Relaxed structures: Pm-3m KMnF3(110) on F-43m GaAs(110)

1 cell of KMnF3(110) on 2 of GaAs(110), with [1-10] along [001]; the film is strained by −3.8% and −3.8% in the plane and +3.2% along its normal. The learned potential PET-MAD placed the film on the substrate, for up to three pairs of terminations. DFT then relaxed up to 6 Å on each side of the interface, with the rest of the substrate held and the rest of the film rigid, and the same atoms of each slab alone.

The interface (24 As, 42 F, 24 Ga, 14 K and 14 Mn atoms), relaxed in r2SCAN+rVV10:
118
Lattice="0 5.6497 0 -7.9899 0 0 0 0 57.6" pbc="T T F"
As -4.003 1.229 6.802
As -0.008 1.229 6.802
Ga -6 2.421 7.471
Ga -2.005 2.421 7.471
Ga -3.996 0.015 8.956
Ga -0.001 0.015 8.956
As -5.995 4.246 9.056
As -2 4.246 9.056
As -3.996 1.387 11.021
As -0.001 1.387 11.021
Ga -5.992 2.811 11.053
Ga -1.998 2.811 11.053
Ga -3.995 0 13.035
Ga 0 0 13.035
As -5.992 4.237 13.035
As -1.998 4.237 13.035
As -3.995 1.412 15.032
As 0 1.412 15.032
Ga -5.992 2.825 15.032
Ga -1.998 2.825 15.032
Ga -3.995 0 17.03
Ga 0 0 17.03
As -5.992 4.237 17.03
As -1.998 4.237 17.03
As -3.995 1.412 19.027
As 0 1.412 19.027
Ga -5.992 2.825 19.027
Ga -1.998 2.825 19.027
Ga -3.995 0 21.025
Ga 0 0 21.025
As -5.992 4.237 21.025
As -1.998 4.237 21.025
As -3.995 1.412 23.022
As 0 1.412 23.022
Ga -5.992 2.825 23.022
Ga -1.998 2.825 23.022
As -5.992 4.229 25.037
As -1.997 4.229 25.037
Ga -3.995 5.645 25.005
Ga 0 5.645 25.005
As -7.989 1.441 26.982
As -3.994 1.441 26.981
Ga -5.991 2.851 27.079
Ga -1.996 2.851 27.079
Ga -7.989 5.455 28.748
Ga -3.994 5.455 28.748
As -5.991 4.097 29.185
As -1.996 4.097 29.185
F -4 0.829 30.489
F -0.003 0.828 30.489
K -2.004 1.934 31.849
Mn -4.004 4.853 31.787
Mn -0.009 4.853 31.787
K -5.999 1.934 31.853
F -6.001 4.908 32.186
F -2.006 4.915 32.185
F -3.999 3.239 33.029
F -0.011 3.239 33.029
F -4.005 0.495 33.447
F -0.006 0.495 33.448
Mn -4.003 2.089 34.779
Mn -0.008 2.089 34.779
F -6 2.175 34.83
F -2.005 2.17 34.834
K -6 4.932 34.873
K -2.006 4.931 34.871
F -4.002 0.701 36.321
F -0.007 0.701 36.321
F -4.002 3.526 36.321
F -0.007 3.526 36.321
K -6 2.113 37.835
K -2.005 2.113 37.835
F -6 4.938 37.835
Mn -4.002 4.938 37.835
F -2.005 4.938 37.835
Mn -0.007 4.938 37.835
F -4.002 0.701 39.35
F -0.007 0.701 39.35
F -4.002 3.526 39.35
F -0.007 3.526 39.35
F -6 2.113 40.865
Mn -4.002 2.113 40.865
F -2.005 2.113 40.865
Mn -0.007 2.113 40.865
K -6 4.938 40.865
K -2.005 4.938 40.865
F -4.002 0.701 42.38
F -0.007 0.701 42.38
F -4.002 3.526 42.38
F -0.007 3.526 42.38
K -6 2.113 43.894
K -2.005 2.113 43.894
F -6 4.938 43.894
Mn -4.002 4.938 43.894
F -2.005 4.938 43.894
Mn -0.007 4.938 43.894
F -4.002 0.701 45.409
F -0.007 0.701 45.409
F -4.002 3.526 45.409
F -0.007 3.526 45.409
F -6.001 2.137 46.839
Mn -4.003 2.114 46.849
F -2.005 2.137 46.839
Mn -0.009 2.114 46.849
K -6.002 4.905 46.814
K -2.006 4.903 46.814
F -4.004 0.567 48.121
F -0.008 0.571 48.123
F -4.003 3.408 48.428
F -0.01 3.408 48.426
Mn -4.003 4.964 49.676
Mn -0.007 4.964 49.675
K -6.003 1.942 49.786
K -2.006 1.941 49.787
F -6 4.639 49.758
F -2.005 4.64 49.758
F -4.006 0.739 50.89
F -0.009 0.738 50.892

The strained slab of Pm-3m KMnF3(110) alone (42 F, 14 K and 14 Mn atoms), relaxed in r2SCAN+rVV10:
70
Lattice="0 5.6497 0 -7.9899 0 0 0 0 33.6" pbc="T T F"
F -4 1.174 6.649
F -0.005 1.174 6.649
F -5.998 4.863 7.674
F -2.003 4.865 7.675
Mn -4.001 5.199 7.723
Mn -0.005 5.199 7.723
K -5.998 2.223 7.788
K -2.003 2.224 7.786
F -4 3.604 9.066
F -0.006 3.604 9.065
F -4.002 0.704 9.438
F -0.005 0.704 9.438
Mn -4 2.34 10.721
Mn -0.006 2.34 10.721
F -5.998 2.373 10.766
F -2.003 2.371 10.765
K -5.998 5.138 10.813
K -2.003 5.138 10.812
F -4 0.943 12.254
F -0.005 0.943 12.254
F -4 3.768 12.254
F -0.005 3.768 12.254
K -5.998 2.356 13.768
K -2.003 2.356 13.768
F -5.998 5.181 13.768
Mn -4 5.181 13.768
F -2.003 5.181 13.768
Mn -0.005 5.181 13.768
F -4 0.943 15.283
F -0.005 0.943 15.283
F -4 3.768 15.283
F -0.005 3.768 15.283
F -5.998 2.356 16.798
Mn -4 2.356 16.798
F -2.003 2.356 16.798
Mn -0.005 2.356 16.798
K -5.998 5.181 16.798
K -2.003 5.181 16.798
F -4 0.943 18.313
F -0.005 0.943 18.313
F -4 3.768 18.313
F -0.005 3.768 18.313
K -5.998 2.356 19.827
K -2.003 2.356 19.827
F -5.998 5.181 19.827
Mn -4 5.181 19.827
F -2.003 5.181 19.827
Mn -0.005 5.181 19.827
F -4 0.943 21.342
F -0.005 0.943 21.342
F -4 3.768 21.342
F -0.005 3.768 21.342
K -6 5.148 22.747
K -2.004 5.145 22.747
F -5.999 2.38 22.772
Mn -4.001 2.357 22.782
F -2.003 2.379 22.772
Mn -0.007 2.357 22.782
F -4.002 0.81 24.054
F -0.006 0.813 24.056
F -4.001 3.65 24.361
F -0.008 3.65 24.359
Mn -4 5.206 25.609
Mn -0.005 5.207 25.609
K -6.001 2.185 25.719
K -2.004 2.184 25.72
F -5.998 4.881 25.691
F -2.003 4.883 25.691
F -4.004 0.982 26.823
F -0.007 0.981 26.825
